Relaxed crystal structures

MgRu2Zn (I4/mmm), relaxed in r2SCAN:
{"group": "I4/mmm", "cell": {"a": 3.855, "c": 7.937}, "sites": [["Mg", "2a", 0, 0, 0], ["Ru", "4d", 0, 0.5, 0.25], ["Zn", "2b", 0, 0, 0.5]]}

Ru2IrZnSi2 (P-3m1), relaxed in r2SCAN:
{"group": "P-3m1", "cell": {"a": 4.132, "c": 5.151}, "sites": [["Ir", "1a", 0, 0, 0], ["Zn", "1b", 0, 0, 0.5], ["Si", "2d", "1/3", "2/3", 0.1886], ["Ru", "2d", "1/3", "2/3", 0.6873]]}

MgRu2Ir3 (P-62m), relaxed in r2SCAN:
{"group": "P-62m", "cell": {"a": 4.718, "c": 4.415}, "sites": [["Mg", "1a", 0, 0, 0], ["Ru", "2c", "1/3", "2/3", 0], ["Ir", "3g", 0.3415, 0, 0.5]]}

MgRu2Ir3 (P4/mmm), relaxed in r2SCAN:
{"group": "P4/mmm", "cell": {"a": 2.725, "c": 11.572}, "sites": [["Mg", "1a", 0, 0, 0], ["Ir", "2h", 0.5, 0.5, 0.1793], ["Ru", "2g", 0, 0, 0.3332], ["Ir", "1d", 0.5, 0.5, 0.5]]}

Ru2Ir3Be (P4/mmm), relaxed in r2SCAN:
{"group": "P4/mmm", "cell": {"a": 2.719, "c": 10.415}, "sites": [["Be", "1a", 0, 0, 0], ["Ir", "2h", 0.5, 0.5, 0.137], ["Ru", "2g", 0, 0, 0.3163], ["Ir", "1d", 0.5, 0.5, 0.5]]}

LiRu2Ir2Pd (P4/mmm), relaxed in r2SCAN:
{"group": "P4/mmm", "cell": {"a": 2.722, "c": 11.022}, "sites": [["Li", "1a", 0, 0, 0], ["Ir", "2h", 0.5, 0.5, 0.1593], ["Ru", "2g", 0, 0, 0.3168], ["Pd", "1d", 0.5, 0.5, 0.5]]}

MgRu2Ir3 (P4mm), relaxed in r2SCAN:
{"group": "P4mm", "cell": {"a": 2.721, "c": 11.606}, "sites": [["Mg", "1a", 0, 0, 0], ["Ir", "1b", 0.5, 0.5, 0.1777], ["Ir", "1a", 0, 0, 0.3386], ["Ru", "1b", 0.5, 0.5, 0.5022], ["Ru", "1a", 0, 0, 0.6666], ["Ir", "1b", 0.5, 0.5, 0.8213]]}

MgRu2RhIr2 (P4mm), relaxed in r2SCAN:
{"group": "P4mm", "cell": {"a": 2.715, "c": 11.584}, "sites": [["Mg", "1a", 0, 0, 0], ["Ir", "1b", 0.5, 0.5, 0.1771], ["Rh", "1a", 0, 0, 0.3381], ["Ru", "1b", 0.5, 0.5, 0.5022], ["Ru", "1a", 0, 0, 0.6649], ["Ir", "1b", 0.5, 0.5, 0.8211]]}

MgRu2Ir3 (Pmn21), relaxed in r2SCAN:
{"group": "Pmn2_1", "cell": {"a": 2.731, "b": 13.146, "c": 4.726}, "sites": [["Ir", "2a", 0, 0.0046, 0.6717], ["Mg", "2a", 0, 0.1686, -0.0015], ["Ir", "2a", 0, 0.8314, -0.0118], ["Ru", "2a", 0, 0.3368, 0.656], ["Ir", "2a", 0, 0.6586, 0.667], ["Ru", "2a", 0, 0.4973, -0.0079]]}

MgRu2Ir3 (P-6m2), relaxed in r2SCAN:
{"group": "P-6m2", "cell": {"a": 2.748, "c": 13.042}, "sites": [["Mg", "1a", 0, 0, 0], ["Ir", "2h", "1/3", "2/3", 0.1723], ["Ru", "2g", 0, 0, 0.3365], ["Ir", "1d", "1/3", "2/3", 0.5]]}
